Relaxed surfaces of HgTiIn2S6 (I41/amd)

Miller indices refer to the conventional cell with roughly a = 7.6 Å, c = 32.0 Å. A slab's termination, or an adsorbate's site, needn't be the most stable one. Unless it was free, the lattice is the bulk crystal's, which may come from another functional.

A (001) slab (4 Hg, 8 In, 24 S and 4 Ti atoms), relaxed in r2SCAN+rVV10:
40
Lattice="7.4548 0 0 0 7.4548 0 0 0 28.6233" pbc="T T F"
S 0 3.961 7.044
S 0 7.222 7.044
S 3.727 3.833 7.75
In 1.813 5.591 7.776
In 5.642 5.591 7.776
S 3.727 7.35 7.75
Hg 0 1.864 8.28
Ti 3.727 0.121 10.149
S 2.037 1.864 10.122
S 5.418 1.864 10.122
Ti 3.727 3.606 10.149
S 2.107 5.591 10.281
S 5.348 5.591 10.281
Hg 0 5.591 11.662
S 3.727 0.043 12.605
S 3.727 3.684 12.605
In 1.96 1.864 12.929
In 5.494 1.864 12.929
S 0 0.168 13.061
S 0 3.559 13.061
S 1.695 1.864 15.562
S 5.759 1.864 15.562
In 0 3.824 15.694
In 0 7.358 15.694
S 1.82 5.591 16.018
S 5.634 5.591 16.018
Hg 3.727 1.864 16.961
S 3.727 3.971 18.342
S 3.727 7.211 18.342
S 0 3.901 18.501
Ti 1.742 5.591 18.475
Ti 5.712 5.591 18.475
S 0 7.282 18.501
Hg 0 1.864 20.343
In 3.727 0.051 20.847
In 3.727 3.676 20.847
S 1.969 5.591 20.873
S 5.486 5.591 20.873
S 2.097 1.864 21.579
S 5.358 1.864 21.579

A (112) slab (12 Hg, 24 In, 72 S and 12 Ti atoms), relaxed in r2SCAN+rVV10 with the first 48 atoms held:
120
Lattice="10.5427 0 0 0 17.2509 0 0 0 29.1521" pbc="T T F"
In 5.204 2.023 11.626
In 0.068 10.648 11.626
S 7.795 1.846 11.758
S 2.651 2.281 11.764
S 8.019 10.471 11.758
S 2.62 10.907 11.764
S 5.116 4.625 12.369
S 0.155 13.25 12.369
Ti 2.636 4.599 12.524
Ti 2.636 13.224 12.524
S 0.155 4.572 12.678
S 5.116 13.198 12.678
S 2.62 6.916 13.284
S 8.019 7.351 13.289
S 2.651 15.541 13.284
S 7.795 15.977 13.289
In 0.068 7.175 13.421
In 5.204 15.8 13.421
S 5.383 1.109 14.054
S 10.431 9.734 14.054
Hg 6.589 5.563 14.217
Hg 9.225 14.188 14.217
In 7.975 1.176 14.264
S 10.527 1.466 14.303
In 7.839 9.801 14.264
S 5.287 10.092 14.303
S 2.481 3.862 14.893
S 2.791 12.487 14.893
Ti 0 3.793 15.033
Ti 5.271 12.419 15.033
S 8.062 3.725 15.174
S 7.752 12.35 15.174
Hg 3.954 2.024 15.849
S 0.016 6.12 15.764
In 2.568 6.411 15.802
Hg 1.318 10.649 15.849
S 5.256 14.745 15.764
In 2.703 15.036 15.802
S 5.159 6.478 16.012
S 0.112 15.103 16.012
In 10.475 0.412 16.645
In 5.339 9.037 16.645
S 2.524 0.235 16.777
S 7.923 0.67 16.783
S 2.748 8.86 16.777
S 7.891 9.296 16.783
S 10.388 3.014 17.388
S 5.426 11.639 17.388
S 9.602 6.032 7.166
S 6.212 14.657 7.166
S 5.327 6.16 7.721
S 10.487 14.785 7.721
S 2.728 0.304 7.941
S 2.543 8.929 7.941
Ti 7.633 6.509 8.139
Ti 8.181 15.135 8.139
S 8.219 0.162 8.406
S 7.595 8.787 8.406
Hg 0.624 7.416 8.452
Hg 4.648 16.042 8.452
In 0.323 0.024 8.703
S 0.339 2.661 8.665
In 4.948 8.65 8.703
S 4.932 11.287 8.665
In 2.769 2.485 9.282
S 5.173 3.112 9.268
In 2.502 11.111 9.282
S 0.098 11.738 9.268
S 7.648 5.442 10.131
Ti 4.978 5.522 10.069
Ti 0.293 14.148 10.069
S 8.166 14.067 10.131
S 2.683 5.42 10.226
S 2.588 14.045 10.226
Hg 9.723 3.129 10.772
Hg 6.091 11.755 10.772
In 7.828 8.04 10.877
S 10.446 8.094 10.898
S 5.368 16.72 10.898
In 7.986 16.666 10.877
S 5.196 7.766 11.004
S 0.076 16.392 11.004
Ti 8.04 2.986 17.534
S 5.506 3.127 17.47
Ti 7.774 11.612 17.534
S 10.308 11.753 17.47
S 7.887 5.384 18.221
S 7.927 14.01 18.221
S 2.717 5.783 18.326
S 2.554 14.408 18.326
In 5.309 5.661 18.507
In 10.505 14.287 18.507
S 5.174 8.189 19.133
S 0.097 16.814 19.133
S 10.354 8.524 19.288
S 5.46 17.15 19.288
Hg 1.267 4.092 19.405
In 2.461 8.312 19.364
Hg 4.005 12.717 19.405
In 2.81 16.938 19.364
Ti 5.259 2.255 19.584
Ti 0.013 10.88 19.584
S 7.796 2.233 19.818
S 8.018 10.858 19.818
S 3.02 2.231 19.957
S 2.251 10.857 19.957
Hg 7.238 8.513 20.431
Hg 8.576 17.139 20.431
In 7.979 4.834 20.655
In 7.835 13.46 20.655
S 5.497 4.389 20.806
S 10.317 13.015 20.806
S 10.353 4.48 21.347
S 5.461 13.105 21.347
In 0.049 7.024 21.376
In 5.223 15.65 21.376
S 2.358 7.508 21.717
S 2.913 16.133 21.717
S 8.186 7.051 22.099
S 7.628 15.677 22.099
